Relaxed structures: PtO2 on MoTe2

In the stack, the two sheets are strained by up to about 3% to share a cell.

The stack (Mo3O8Pt4Te6), relaxed in r2SCAN+rVV10:
21
Lattice="6.1851 0 0 -3.0925 5.3564 0 0 0 22.6271" pbc="T T F"
Te 2.062 0.001 7.01
Te -1.031 1.785 7.01
Te 2.063 3.571 7.01
Mo 0 0 8.797
Mo 3.092 1.786 8.798
Mo 0.001 3.572 8.792
Te -1.028 1.793 10.577
Te 2.057 3.571 10.583
Te -1.029 5.35 10.582
O 1.855 1.068 13.712
O 4.947 1.058 13.716
O 0.308 3.74 13.709
O 3.406 3.741 13.71
Pt 0.31 0.17 14.68
Pt 3.401 0.169 14.68
Pt -1.236 2.848 14.679
Pt 1.856 2.849 14.679
O 0.311 1.955 15.647
O 3.402 1.955 15.645
O -1.238 4.631 15.647
O 1.857 4.637 15.647
